Relaxed structures from a DFT study of these cases:
- an O vacancy with added H near the interface of amorphous SiO2 on amorphous InGaZnO4 (model 2)
- an O vacancy near the interface of amorphous SiO2 on amorphous InGaZnO4 (model 2)

They can include metastable forms and reference structures, such as a clean host or a free molecule. Learned potentials proposed many of the starting structures, and made any amorphous part.

A periodic cell (Ga20HIn20O149Si35Zn20, charge +2, net moment 1 μB), relaxed in HSE06:
245
Lattice="11 0 0 0 11 0 0 0 26.7144" pbc="T T T"
O 1.336 6.962 0.041
O 3.601 9.13 0.121
In 10.991 9.147 0.065
Zn 8.968 1.15 0.208
O 6.948 1.356 0.176
Zn 10.684 3.448 0.543
O 7.209 3.855 0.543
O 6.718 6.83 0.689
Zn 5.868 0.015 0.926
O 6.861 9.397 0.905
O 9.747 10.597 1.012
Ga 2.577 10.581 1.099
Zn 2.794 7.664 1.19
O 9.932 7.916 1.389
Zn 0.039 6.343 1.645
Zn 2.363 2.662 1.656
O 3.987 6.315 1.743
O 4.251 0.022 1.85
O 9.508 2.415 1.764
O 1.542 9.177 1.77
O 0.957 4.175 1.904
O 9.12 5.378 1.988
O 1.661 0.931 2.11
In 8.576 9.239 2.261
Zn 10.576 0.789 2.416
In 7.929 3.485 2.608
In 5.793 6.663 2.559
O 1.39 6.794 3.041
O 3.413 3.383 3.059
In 2.892 5.357 3.252
O 7.492 7.686 3.382
O 6.637 2.109 3.473
Ga 4.566 10.285 3.535
O 6.832 5.134 3.62
Ga 1.586 8.574 3.572
O 8.938 10.838 3.562
In 0.141 3.645 3.725
Ga 8.635 6.088 3.691
O 3.491 8.795 3.804
O 6.369 10.226 3.834
Zn 4.806 2.471 4.041
Zn 1.983 0.909 4.182
O 0.206 1.69 4.209
O 9.263 4.148 4.349
Ga 7.382 0.714 4.444
O 4.485 6.322 4.435
O 3.896 0.679 4.542
O 0.989 10.078 4.512
O 9.85 6.984 4.723
Zn 10.176 0.143 5.098
O 1.526 4.686 5.098
Zn 6.843 8.634 5.071
Ga 5.8 5.198 5.305
H 9.182 8.243 5.349
Ga 3.731 7.786 5.48
O 4.575 3.738 5.637
O 1.701 7.849 5.624
O 8.686 1.286 5.712
O 8.699 8.995 5.842
In 0.264 6.254 6.035
O 5.095 9.048 5.988
Ga 2.769 3.684 6.183
O 6.636 6.751 6.181
O 6.231 1.029 6.272
O 2.382 1.873 6.32
O 7.115 4.259 6.334
Ga 1.284 9.586 6.32
In 9.069 3.264 6.352
In 4.392 0.127 6.56
O 0.085 10.886 6.894
O 3.901 6.78 7.049
O 9.604 5.257 7.104
Zn 6.129 2.825 7.245
Ga 7.802 5.81 7.303
O 2.8 9.91 7.254
Zn 7.86 0.621 7.422
Ga 0.915 1.482 7.428
O 10.874 2.982 7.405
Zn 5.558 7.739 7.531
Ga 9.184 8.829 7.633
O 2.659 4.252 7.927
O 8.025 2.441 8.144
O 0.954 6.319 8.147
O 8.363 7.364 8.342
Ga 2.907 6.086 8.399
O 4.447 0.635 8.621
Zn 10.953 4.549 8.601
O 8.415 10.204 8.556
Zn 3.277 2.629 8.909
O 5.32 3.16 8.953
O 7.153 5.327 9.033
O 1.661 1.472 9.104
O 5.422 8.751 9.076
In 3.57 9.753 9.208
Ga 0.663 7.816 9.436
O 2.549 7.769 9.615
Ga 8.599 2.749 9.842
O 4.148 5.835 9.811
Ga 5.627 4.721 9.901
Ga 8.681 6.194 9.858
O 0.422 9.596 10.012
Zn 9.702 10.571 10.019
O 9.928 1.508 10.132
O 9.478 4.424 10.143
In 5.293 1.432 10.397
O 10.299 7.074 10.355
Ga 0.65 1.998 10.531
In 6.804 8.872 10.554
O 3.695 2.676 10.857
O 1.018 3.806 10.865
O 7.323 2.172 11.084
O 3.397 10.537 11.088
Ga 3.665 7.079 11.205
O 7.822 7.092 11.228
O 6 10.697 11.316
O 8.596 9.717 11.475
Ga 2.706 3.897 11.706
O 5.911 4.763 11.723
In 1.484 10.125 11.747
O 5.267 7.909 11.92
Zn 10.572 4.688 11.951
O 0.863 1.112 12.111
O 2.98 5.662 12.27
In 9.586 7.953 12.315
O 2.642 8.244 12.327
In 7.527 0.401 12.479
Zn 6.889 3.4 12.676
In 6.661 6.372 12.844
In 4.257 9.669 12.845
O 10.722 6.313 12.901
Zn 1.415 7.022 13.236
O 0.228 9.103 13.268
O 6.152 1.856 13.497
O 2.552 3.41 13.462
O 10.298 3.454 13.611
O 8.042 4.726 13.565
O 8.928 0.642 13.842
O 2.375 10.487 13.805
In 0.906 2.105 13.915
O 8.098 7.595 13.855
O 5.569 10.5 14.164
In 3.421 5.057 14.314
O 5.231 6.212 14.426
Si 1.067 9.851 14.483
Si 9.147 4.085 14.599
Si 5.576 1.006 14.764
O 0.115 0.065 15.006
O 2.132 6.481 15.099
O 4.119 1.54 15.223
Si 9.475 10.951 15.161
O 8.289 3 15.439
Si 8.113 8.094 15.399
O 8.955 9.453 15.373
O 3.971 8.238 15.584
O 1.61 2.452 15.747
Si 5.243 7.24 15.72
O 1.368 8.877 15.72
O 9.837 5.003 15.758
O 6.543 8.152 15.816
O 6.56 1.145 16.047
Si 2.475 7.76 16.053
Si 3.133 2.401 16.151
O 3.837 3.977 16.174
O 9.138 0.757 16.501
Si 7.949 1.838 16.504
O 8.789 7.186 16.52
O 5.012 6.231 16.958
Si 9.391 5.815 17.094
Si 4.634 4.738 17.433
O 2.517 7.523 17.625
O 3.161 1.931 17.676
O 5.939 3.912 17.779
O 8.275 5.024 17.944
O 7.939 2.39 18.012
O 10.562 6.191 18.14
O 0.748 0.781 18.419
Si 7.385 3.811 18.505
O 3.668 4.787 18.693
Si 2.018 1.762 18.798
Si 2.572 7.909 19.195
O 1.405 3.178 19.268
O 9.877 9.774 19.255
O 2.982 9.446 19.442
Si 10.859 0.048 19.571
Si 10.854 6.542 19.702
O 1.139 7.505 19.79
O 2.895 1.072 19.973
O 3.661 7.035 19.984
O 7.293 3.834 20.103
Si 3.788 5.449 20.174
O 9.922 1.125 20.361
O 9.695 7.423 20.426
O 0.096 5.133 20.481
Si 2.561 10.592 20.512
Si 9.303 8.983 20.591
O 0.965 10.505 20.635
Si 1.242 3.997 20.651
O 5.217 5.235 20.821
O 2.617 4.766 21.039
O 7.715 9.033 20.958
Si 6.487 4.436 21.364
Si 9.395 0.576 21.796
O 0.971 2.886 21.796
O 9.825 9.967 21.834
O 7.778 0.513 21.925
O 3.218 10.454 21.951
O 7.408 5.466 22.164
Si 7.269 9.978 22.223
O 5.931 3.232 22.282
O 5.681 9.825 22.313
O 10.035 1.508 22.948
Si 4.428 10.57 22.978
Si 0.452 2.26 23.172
O 4.905 1.059 23.365
O 9.649 4.966 23.389
Si 8.285 5.854 23.449
O 8.87 7.368 23.362
Si 5.342 2.579 23.603
O 7.863 9.678 23.719
O 1.375 1.203 24.013
O 3.982 3.305 24.171
O 0.475 3.458 24.255
O 3.905 9.867 24.328
O 0.961 5.988 24.356
Si 8.906 8.624 24.373
Si 10.788 4.88 24.494
O 6.462 2.742 24.779
O 7.511 5.577 24.812
O 3.198 7.338 24.923
O 10.331 9.151 24.852
O 5.617 8.302 25.449
Si 4.041 8.658 25.358
Si 2.085 6.298 25.468
Si 1.191 1.252 25.627
Si 3.483 3.455 25.686
O 8.215 8.098 25.786
O 2.821 4.9 25.926
O 10.207 4.908 26.041
O 10.766 1.787 26.176
O 2.364 2.341 26.235
O 1.529 10.803 26.266
Si 6.339 2.803 26.387
Si 6.789 8.191 26.522
O 4.739 3.079 26.683
In 8.284 5.617 26.685

A periodic cell (Ga20HIn20O149Si35Zn20, charge +1), relaxed in HSE06:
245
Lattice="11 0 0 0 11 0 0 0 26.7144" pbc="T T T"
O 1.318 6.968 0.047
O 3.548 9.111 0.138
In 10.985 9.127 0.085
Zn 8.957 1.131 0.221
O 6.934 1.347 0.162
O 7.199 3.848 0.545
Zn 10.664 3.435 0.564
O 6.714 6.831 0.702
O 6.848 9.399 0.921
Zn 5.863 0.026 0.961
O 9.736 10.578 1.02
Ga 2.548 10.564 1.136
Zn 2.75 7.654 1.257
O 9.886 7.884 1.365
Zn 2.335 2.629 1.695
Zn 0.013 6.338 1.683
O 3.991 6.309 1.736
O 9.479 2.389 1.759
O 1.495 9.178 1.818
O 4.237 0.007 1.857
O 0.936 4.145 1.919
O 9.115 5.354 1.992
O 1.642 0.906 2.147
In 8.564 9.221 2.279
Zn 10.555 0.769 2.441
In 7.915 3.463 2.622
In 5.784 6.66 2.58
O 3.441 3.386 3.019
O 1.412 6.793 3.003
In 2.898 5.345 3.252
O 7.49 7.669 3.396
O 6.617 2.075 3.459
Ga 4.553 10.262 3.544
O 6.828 5.117 3.623
Ga 1.559 8.561 3.645
O 8.92 10.822 3.57
Ga 8.629 6.066 3.703
In 0.138 3.631 3.754
O 3.478 8.779 3.789
O 6.357 10.202 3.84
Zn 4.785 2.442 4.028
O 0.176 1.672 4.209
Zn 1.935 0.843 4.284
O 9.246 4.126 4.35
O 4.481 6.311 4.433
O 3.879 0.657 4.544
Ga 7.357 0.695 4.462
O 0.926 10.026 4.619
O 9.893 6.954 4.672
Zn 10.152 0.125 5.123
O 1.538 4.67 5.078
Zn 6.856 8.626 5.108
Ga 5.79 5.179 5.312
H 9.189 8.281 5.34
Ga 3.708 7.773 5.486
O 4.575 3.715 5.604
O 1.725 7.796 5.594
O 8.661 1.293 5.705
O 8.709 8.984 5.87
In 0.266 6.246 6.043
O 5.069 9.04 5.986
Ga 2.78 3.673 6.166
O 6.624 6.745 6.164
O 6.223 0.979 6.293
O 2.357 1.871 6.28
In 9.051 3.265 6.364
O 7.091 4.248 6.36
Ga 1.106 9.478 6.489
In 4.356 0.091 6.558
O 0.036 10.981 6.918
O 3.917 6.757 7.048
O 9.572 5.272 7.092
Zn 6.147 2.774 7.263
Ga 7.783 5.83 7.308
O 2.728 9.89 7.251
Zn 7.902 0.557 7.42
Ga 0.906 1.52 7.42
O 10.877 3.03 7.388
Zn 5.553 7.74 7.529
Ga 9.402 8.769 7.638
O 2.734 4.221 7.907
O 8.039 2.398 8.146
O 0.978 6.227 8.116
O 8.335 7.392 8.326
Ga 2.899 6.068 8.385
O 8.478 10.136 8.543
O 4.399 0.644 8.606
Zn 10.937 4.568 8.603
Zn 3.294 2.615 8.903
O 5.352 3.133 8.978
O 7.152 5.326 9.042
O 1.649 1.51 9.1
O 5.409 8.783 9.056
Ga 0.598 7.92 9.239
In 3.522 9.74 9.188
O 2.513 7.779 9.56
Ga 8.594 2.77 9.838
O 4.141 5.831 9.803
Ga 8.699 6.231 9.82
Ga 5.626 4.716 9.9
Zn 9.751 10.6 9.97
O 9.478 4.446 10.134
O 0.458 9.656 10.06
O 9.924 1.54 10.167
O 10.325 7.116 10.287
In 5.258 1.401 10.404
In 6.877 8.908 10.449
Ga 0.654 2.018 10.537
O 3.697 2.693 10.863
O 1.023 3.823 10.88
O 7.325 2.195 11.087
O 3.437 10.582 11.067
Ga 3.663 7.1 11.161
O 7.848 7.127 11.202
O 6.043 10.694 11.305
O 8.635 9.749 11.449
Ga 2.712 3.924 11.701
O 5.906 4.785 11.728
In 1.522 10.153 11.76
Zn 10.573 4.719 11.927
O 5.287 7.914 11.87
O 0.89 1.141 12.12
O 2.981 5.694 12.257
In 9.622 7.983 12.254
O 2.679 8.277 12.296
In 7.592 0.438 12.422
Zn 6.872 3.416 12.676
In 6.672 6.417 12.806
In 4.32 9.677 12.786
O 10.735 6.341 12.869
Zn 1.425 7.071 13.197
O 0.267 9.093 13.295
O 6.175 1.843 13.485
O 2.571 3.445 13.466
O 10.298 3.475 13.604
O 8.033 4.743 13.57
O 8.941 0.648 13.845
O 8.128 7.617 13.831
O 2.405 10.498 13.802
In 0.918 2.143 13.907
O 5.552 10.492 14.18
In 3.436 5.104 14.293
O 5.248 6.245 14.416
Si 1.101 9.871 14.491
Si 9.142 4.095 14.589
Si 5.588 1.002 14.752
O 0.137 0.082 15.004
O 2.145 6.526 15.081
O 4.141 1.571 15.217
Si 9.499 10.959 15.156
O 8.287 3.005 15.43
Si 8.143 8.101 15.376
O 8.988 9.46 15.383
O 4.001 8.253 15.623
O 1.621 2.469 15.744
Si 5.273 7.256 15.72
O 9.838 4.994 15.764
O 6.576 8.164 15.808
O 1.41 8.926 15.753
O 6.571 1.14 16.041
Si 3.147 2.426 16.137
Si 2.497 7.784 16.058
O 3.846 4.004 16.165
O 9.154 0.768 16.497
Si 7.956 1.84 16.491
O 8.807 7.187 16.505
O 5.062 6.235 16.957
Si 9.386 5.814 17.09
Si 4.642 4.752 17.427
O 2.526 7.509 17.629
O 3.171 1.95 17.666
O 5.926 3.903 17.805
O 8.258 5.033 17.941
O 7.942 2.396 18.002
O 10.552 6.179 18.149
O 0.76 0.779 18.415
Si 7.382 3.81 18.506
O 3.662 4.817 18.678
Si 2.032 1.763 18.787
Si 2.573 7.905 19.195
O 1.413 3.172 19.272
O 9.89 9.769 19.256
O 2.98 9.443 19.44
Si 10.868 0.049 19.567
Si 10.855 6.535 19.706
O 1.137 7.503 19.787
O 2.913 1.067 19.957
O 3.657 7.04 20.003
O 7.305 3.825 20.109
Si 3.793 5.452 20.168
O 9.925 1.124 20.351
O 9.699 7.42 20.433
O 0.11 5.129 20.488
Si 2.57 10.593 20.51
Si 9.309 8.982 20.593
O 0.975 10.518 20.638
Si 1.253 3.989 20.656
O 5.231 5.233 20.797
O 2.633 4.755 21.037
O 7.721 9.036 20.958
Si 6.486 4.425 21.365
Si 9.399 0.578 21.789
O 0.985 2.876 21.8
O 9.832 9.97 21.83
O 7.781 0.514 21.912
O 3.228 10.451 21.949
O 7.397 5.45 22.181
Si 7.272 9.982 22.225
O 5.902 3.229 22.278
O 5.684 9.826 22.324
O 10.036 1.512 22.938
Si 4.426 10.563 22.993
Si 0.456 2.256 23.179
O 4.898 1.055 23.373
O 9.646 4.971 23.395
O 8.845 7.37 23.364
Si 8.277 5.851 23.465
Si 5.324 2.58 23.61
O 7.873 9.692 23.716
O 1.367 1.194 24.024
O 3.962 3.299 24.18
O 0.472 3.458 24.251
O 3.894 9.857 24.336
O 0.951 5.985 24.367
Si 8.896 8.623 24.383
Si 10.78 4.875 24.507
O 6.452 2.75 24.775
O 7.511 5.575 24.831
O 3.184 7.332 24.922
O 10.325 9.132 24.864
Si 4.012 8.652 25.383
Si 2.072 6.299 25.485
O 5.59 8.306 25.477
Si 1.179 1.242 25.642
Si 3.466 3.449 25.7
O 8.185 8.11 25.783
O 2.807 4.896 25.934
O 10.195 4.891 26.046
O 10.749 1.782 26.171
O 2.349 2.333 26.244
O 1.514 10.797 26.285
Si 6.331 2.8 26.387
Si 6.771 8.194 26.541
O 4.731 3.071 26.681
In 8.28 5.617 26.711

A periodic cell (Ga20HIn20O149Si35Zn20, charge +1), relaxed in HSE06:
245
Lattice="11 0 0 0 11 0 0 0 26.7144" pbc="T T T"
In 0.026 8.94 0.028
O 7.007 1.363 0.131
In 8.426 5.737 0.12
O 3.545 9 0.096
Zn 9.069 1.066 0.248
O 7.309 3.848 0.473
Zn 10.735 3.449 0.601
O 6.673 6.833 0.652
Zn 5.884 0.08 0.911
O 6.79 9.401 0.882
O 9.785 10.441 1
Ga 2.572 10.438 1.121
Zn 2.683 7.496 1.181
O 9.754 7.687 1.197
Zn 2.36 2.444 1.728
O 3.917 6.175 1.718
O 9.576 2.322 1.849
O 1.519 9.06 1.829
O 4.269 10.921 1.831
O 1.016 3.949 2.038
O 9.021 5.25 2.134
O 1.663 0.739 2.208
In 8.508 9.091 2.175
Zn 10.633 6.472 2.391
Zn 10.587 0.561 2.493
In 7.884 3.368 2.526
In 5.713 6.567 2.51
O 3.533 3.232 2.972
O 1.444 6.718 2.998
In 2.802 5.135 3.163
O 7.413 7.593 3.29
O 6.645 1.895 3.378
O 6.654 4.876 3.451
Ga 4.602 10.158 3.5
Ga 1.728 8.457 3.646
O 8.968 10.601 3.552
In 10.96 3.384 3.715
O 3.614 8.633 3.801
Ga 8.325 5.95 3.949
O 6.375 10.084 3.899
Zn 4.81 2.237 3.99
Ga 7.447 0.542 4.349
Zn 1.901 0.691 4.336
O 0.112 1.45 4.289
O 9.971 6.727 4.326
O 9.125 3.968 4.443
O 4.453 6.093 4.445
O 3.871 0.486 4.563
O 0.981 9.827 4.664
O 1.46 4.507 5.043
Zn 7.023 8.528 5.14
Ga 5.771 4.91 5.158
Zn 10.044 10.786 5.253
O 7.129 6.417 5.534
Ga 3.837 7.537 5.513
O 4.547 3.49 5.573
O 1.905 7.552 5.6
O 8.621 1.147 5.674
In 0.239 6.213 5.828
Ga 2.738 3.505 6.066
O 5.17 8.802 6.078
O 8.488 9.366 6.245
O 2.267 1.73 6.276
O 6.17 0.831 6.385
In 8.99 3.079 6.376
O 7.001 4.079 6.394
Ga 1.132 9.284 6.486
In 4.373 10.881 6.551
H 10.969 8.196 7
O 0.029 10.787 7.016
O 9.611 5.326 7.057
Ga 7.73 5.687 7.145
O 4.101 6.59 7.16
Zn 7.844 0.236 7.324
Zn 6.107 2.576 7.293
O 2.728 9.765 7.284
Ga 0.824 1.386 7.412
O 10.794 2.917 7.445
O 2.712 4.063 7.822
Zn 5.545 7.784 7.757
Ga 8.859 8.579 7.852
O 8.029 2.197 8.149
O 7.475 7.35 8.085
Ga 2.964 5.831 8.373
Zn 10.941 4.541 8.497
O 4.324 0.68 8.607
O 1.127 6.08 8.664
Zn 3.231 2.467 8.838
O 8.235 10.008 8.924
O 5.344 3.125 8.976
O 7.236 5.084 8.993
O 1.574 1.34 9.122
O 9.838 7.457 9.101
O 5.204 8.844 9.28
In 3.379 9.859 9.268
Ga 8.549 6.187 9.716
Ga 8.565 2.766 9.791
O 4.149 5.853 9.832
Ga 5.624 4.705 9.868
Ga 0.595 7.497 9.896
O 2.436 7.992 9.883
O 9.49 4.493 10.112
O 9.896 1.541 10.214
Zn 9.625 10.628 10.168
In 5.245 1.476 10.385
Ga 0.645 1.985 10.548
In 6.829 9.072 10.491
O 0.04 9.297 10.7
O 3.656 2.748 10.807
O 1.034 3.765 10.914
O 7.314 2.263 11.107
O 8.018 7.223 11.149
Ga 3.732 7.23 11.166
O 3.345 10.723 11.15
O 5.941 10.824 11.413
Ga 2.731 4.009 11.654
O 5.961 4.903 11.675
O 0.069 6.716 11.711
O 8.459 9.902 11.697
Zn 10.586 4.757 11.796
O 5.407 7.985 11.926
In 1.531 10.145 11.905
O 0.812 1.126 12.162
O 2.954 5.795 12.235
In 9.652 8.286 12.265
O 2.865 8.393 12.46
In 7.482 0.58 12.582
Zn 6.894 3.529 12.625
In 6.766 6.51 12.764
In 4.389 9.832 12.817
Zn 1.493 7.178 13.124
O 2.631 3.51 13.427
O 8.077 4.833 13.517
O 6.14 2.054 13.559
O 10.42 3.773 13.569
O 0.336 8.915 13.557
O 9.007 0.879 13.846
In 0.953 2.251 13.844
O 8.36 7.553 13.835
O 2.362 10.57 13.895
O 5.639 10.674 14.216
In 3.451 5.175 14.268
O 5.292 6.228 14.375
Si 9.186 4.242 14.563
Si 1.123 9.892 14.651
Si 5.583 1.183 14.816
O 2.111 6.607 15.03
O 0.108 0.083 15.064
Si 9.477 0.092 15.145
O 4.098 1.642 15.245
O 8.842 9.627 15.223
Si 8.214 8.171 15.337
O 8.422 3.104 15.406
O 4.049 8.229 15.616
O 1.579 2.583 15.701
O 9.805 5.215 15.714
Si 5.32 7.231 15.679
O 6.63 8.13 15.674
O 1.517 9.022 15.939
O 6.568 1.382 16.091
Si 3.096 2.518 16.143
Si 2.542 7.796 16.085
O 3.821 4.079 16.176
O 9.117 0.836 16.517
Si 8.008 1.996 16.507
O 8.93 7.426 16.558
O 5.137 6.242 16.939
Si 9.372 5.971 17.093
Si 4.648 4.789 17.446
O 2.605 7.426 17.636
O 3.104 2.018 17.654
O 5.916 3.918 17.839
O 8.152 5.233 17.852
O 8.062 2.597 17.994
O 10.545 6.166 18.174
O 0.73 0.807 18.399
Si 7.394 3.963 18.507
O 3.669 4.872 18.693
Si 1.995 1.787 18.796
Si 2.59 7.899 19.191
O 9.87 9.78 19.23
O 1.391 3.192 19.3
O 2.99 9.445 19.388
Si 10.854 0.053 19.552
Si 10.862 6.546 19.728
O 1.135 7.526 19.75
O 2.903 1.065 19.924
O 7.365 3.985 20.108
O 3.643 7.06 20.061
Si 3.797 5.471 20.204
O 9.932 1.132 20.348
O 9.698 7.433 20.427
O 0.128 5.154 20.522
Si 2.572 10.586 20.473
Si 9.298 8.994 20.576
O 0.977 10.496 20.589
Si 1.255 3.995 20.697
O 5.242 5.266 20.812
O 7.71 9.048 20.926
O 2.648 4.745 21.059
Si 6.496 4.465 21.395
Si 9.398 0.577 21.782
O 0.989 2.871 21.825
O 9.836 9.973 21.803
O 7.779 0.523 21.874
O 3.224 10.442 21.91
O 5.902 3.212 22.219
Si 7.259 9.994 22.195
O 7.351 5.455 22.297
O 5.673 9.833 22.296
O 10.047 1.484 22.941
Si 4.413 10.566 22.971
Si 0.464 2.228 23.203
O 4.883 1.062 23.329
O 9.638 4.955 23.42
O 8.842 7.376 23.365
Si 8.289 5.858 23.544
Si 5.334 2.579 23.575
O 7.879 9.714 23.672
O 1.386 1.171 24.038
O 3.989 3.311 24.163
O 0.454 3.416 24.277
O 0.971 5.93 24.262
O 3.876 9.873 24.316
Si 8.889 8.647 24.364
Si 10.789 4.848 24.519
O 6.492 2.736 24.71
O 3.244 7.299 24.753
O 10.326 9.143 24.829
O 7.604 5.623 24.952
Si 2.098 6.316 25.349
Si 4.008 8.622 25.315
O 5.592 8.31 25.387
Si 1.237 1.217 25.665
Si 3.506 3.47 25.695
O 8.163 8.191 25.764
O 2.81 4.914 25.887
O 10.261 4.875 26.07
O 10.82 1.763 26.23
O 2.416 2.317 26.249
Si 6.412 2.825 26.327
O 1.567 10.766 26.287
O 1.345 7.102 26.543
Si 6.732 8.195 26.491
O 4.809 3.113 26.636

A periodic cell (Ga20In20O150Si35Zn20), relaxed in r2SCAN:
245
Lattice="11 0 0 0 11 0 0 0 26.7144" pbc="T T T"
Zn 8.992 1.202 0.145
In 8.439 5.76 0.068
O 3.578 9.043 0.139
O 6.964 1.445 0.151
O 7.29 3.936 0.533
Zn 10.796 3.519 0.67
O 6.746 6.899 0.675
O 6.784 9.475 0.849
O 9.693 10.52 0.804
Zn 5.864 0.139 0.929
Ga 2.569 10.489 1.097
Zn 2.724 7.507 1.17
O 9.766 7.81 1.25
O 4.018 6.188 1.643
O 4.184 0.177 1.774
O 9.579 2.362 1.762
Zn 2.506 2.48 1.808
O 1.431 9.192 1.765
O 1.089 3.913 2.105
O 9.132 5.322 2.054
Zn 10.569 0.642 2.192
In 8.519 9.27 2.184
O 1.535 0.855 2.263
Zn 10.76 6.543 2.294
In 5.777 6.672 2.523
In 7.993 3.46 2.611
O 1.571 6.803 2.778
O 3.674 3.318 3.019
In 2.889 5.212 3.16
O 7.522 7.709 3.357
O 9.068 10.96 3.385
O 6.662 2.128 3.477
Ga 1.711 8.552 3.536
Ga 4.626 10.405 3.459
O 6.869 5.142 3.644
O 3.642 8.856 3.578
O 6.446 10.333 3.677
Ga 8.562 6.064 3.762
In 0.217 3.338 3.93
Zn 1.914 0.646 4.223
Zn 4.885 2.487 4.234
O 10.146 6.78 4.315
Ga 7.494 0.748 4.396
O 9.299 3.956 4.378
O 4.569 6.324 4.354
O 3.833 0.697 4.558
O 0.922 9.92 4.604
O 1.61 4.647 5.022
Zn 7.006 8.736 5.013
Zn 10.123 10.95 5.073
O 0.513 1.62 5.164
Ga 5.847 5.282 5.325
O 1.992 7.717 5.268
Ga 3.88 7.804 5.318
O 8.7 1.288 5.746
O 4.575 3.878 5.792
O 8.544 9.588 5.759
O 5.178 9.113 5.867
In 0.346 6.259 5.959
O 6.815 6.865 6.127
O 6.124 1.217 6.208
Ga 2.766 3.924 6.348
In 9.085 3.271 6.434
O 7.138 4.335 6.359
Ga 1.289 9.238 6.406
In 4.42 0.099 6.531
O 2.61 2.164 6.915
O 9.675 5.327 7.004
O 4.095 6.842 6.968
O 10.931 10.547 7.042
Ga 0.809 1.421 7.248
Zn 6.015 2.975 7.234
O 2.785 9.947 7.183
Ga 7.909 5.878 7.279
Zn 7.614 0.738 7.415
Zn 5.721 7.882 7.417
Ga 9.273 9.628 7.391
O 0.88 7.732 7.468
O 10.792 2.908 7.659
O 2.026 4.98 7.764
O 7.936 2.507 8.2
O 9.623 7.985 8.158
Ga 3.056 6.404 8.371
O 4.514 0.512 8.638
O 8.351 7.401 8.572
Zn 0.298 4.454 8.721
O 8.177 10.373 8.681
Zn 3.168 2.069 8.805
O 1.443 1.033 9.034
O 5.232 3.164 8.97
O 7.172 5.374 8.98
O 5.357 8.653 9.061
In 3.499 9.671 9.15
Ga 0.361 7.684 9.267
O 2.387 7.673 9.631
O 10.631 6.035 9.687
Ga 5.654 4.722 9.848
O 4.213 5.877 9.757
Ga 8.51 2.576 9.92
Ga 8.738 5.868 9.951
O 9.826 1.347 10.215
Zn 9.489 10.473 10.18
In 5.28 1.405 10.404
Ga 0.586 1.787 10.462
In 6.798 8.791 10.495
O 10.893 9.028 10.526
O 3.474 2.45 10.719
O 9.009 4.166 10.714
O 0.909 3.629 10.761
O 3.235 10.43 11.03
O 7.219 1.963 11.151
Ga 3.676 7.012 11.204
O 8.037 7.024 11.23
O 5.821 10.58 11.377
Ga 2.625 3.785 11.572
O 8.408 9.681 11.644
O 5.93 4.706 11.683
In 1.396 9.939 11.757
O 5.331 7.804 11.903
Zn 10.496 4.55 11.954
O 0.783 0.951 12.095
O 2.941 5.55 12.169
In 9.601 8.033 12.368
O 2.709 8.161 12.382
In 7.333 0.283 12.638
Zn 6.985 3.352 12.595
O 10.764 6.329 12.594
In 6.74 6.306 12.802
In 4.28 9.667 12.77
Zn 1.407 6.961 13.205
O 2.559 3.305 13.357
O 0.271 8.982 13.423
O 6.118 1.945 13.601
O 8.027 4.657 13.641
O 10.332 3.424 13.679
O 2.389 10.461 13.832
O 8.878 0.603 13.894
In 0.924 2.005 13.863
O 8.177 7.482 13.905
In 3.434 4.983 14.201
O 5.617 10.532 14.161
O 5.242 6.157 14.378
Si 9.158 4.032 14.648
Si 1.113 9.823 14.563
Si 5.561 1.031 14.818
O 0.116 0.031 15.045
O 2.136 6.429 15.074
Si 9.47 10.908 15.191
O 4.073 1.466 15.271
Si 8.129 8.037 15.423
O 8.981 9.393 15.392
O 8.349 2.951 15.54
O 3.989 8.175 15.587
O 1.591 2.477 15.709
Si 5.264 7.178 15.671
O 9.832 5.016 15.775
O 6.544 8.126 15.77
O 1.426 8.872 15.821
O 6.533 1.143 16.122
Si 3.104 2.399 16.145
O 3.862 3.947 16.142
Si 2.497 7.692 16.053
O 9.114 0.666 16.564
Si 7.954 1.782 16.57
O 8.745 7.166 16.615
O 5.095 6.175 16.933
Si 9.375 5.782 17.131
Si 4.651 4.701 17.413
O 2.556 7.435 17.634
O 3.127 1.954 17.68
O 5.923 3.849 17.849
O 8.272 4.96 17.973
O 7.937 2.324 18.087
O 10.557 6.146 18.175
O 0.727 0.768 18.398
Si 7.382 3.756 18.558
O 3.647 4.796 18.649
Si 1.987 1.76 18.796
Si 2.573 7.886 19.19
O 9.847 9.761 19.245
O 1.367 3.175 19.264
O 2.993 9.426 19.436
Si 10.844 0.028 19.554
Si 10.851 6.533 19.729
O 1.122 7.522 19.779
O 2.868 1.061 19.965
O 3.64 7.015 20.015
Si 3.799 5.424 20.145
O 7.332 3.802 20.162
O 9.938 1.122 20.357
O 9.676 7.412 20.435
O 0.126 5.14 20.532
Si 2.552 10.574 20.509
Si 9.276 8.976 20.594
O 0.955 10.463 20.605
Si 1.253 3.975 20.668
O 5.259 5.231 20.734
O 7.684 9.053 20.948
O 2.658 4.708 21.028
Si 6.476 4.42 21.388
Si 9.403 0.577 21.796
O 0.994 2.836 21.786
O 9.819 9.961 21.824
O 7.78 0.544 21.886
O 3.19 10.464 21.961
Si 7.238 10.02 22.206
O 5.831 3.234 22.265
O 7.354 5.433 22.251
O 5.648 9.891 22.308
O 10.061 1.485 22.955
Si 4.39 10.608 23.011
Si 0.483 2.24 23.189
O 8.806 7.39 23.319
O 4.852 1.1 23.403
O 9.638 4.971 23.409
Si 8.275 5.861 23.506
Si 5.289 2.627 23.638
O 7.854 9.729 23.685
O 1.415 1.206 24.041
O 3.94 3.366 24.206
O 0.502 3.466 24.224
O 0.96 5.994 24.245
Si 8.894 8.656 24.329
O 3.877 9.906 24.362
Si 10.804 4.878 24.498
O 10.354 9.132 24.747
O 6.45 2.825 24.763
O 3.249 7.337 24.78
O 7.577 5.631 24.913
Si 2.072 6.375 25.355
O 5.611 8.316 25.391
Si 4.029 8.649 25.35
Si 1.236 1.286 25.668
Si 3.47 3.537 25.742
O 8.198 8.199 25.749
O 2.744 4.967 25.919
O 10.288 4.893 26.056
O 10.814 1.845 26.197
O 2.412 2.359 26.287
O 1.559 10.831 26.292
Si 6.375 2.922 26.389
O 1.327 7.176 26.542
Si 6.768 8.246 26.488
O 4.775 3.22 26.69
In 0.004 8.994 26.697
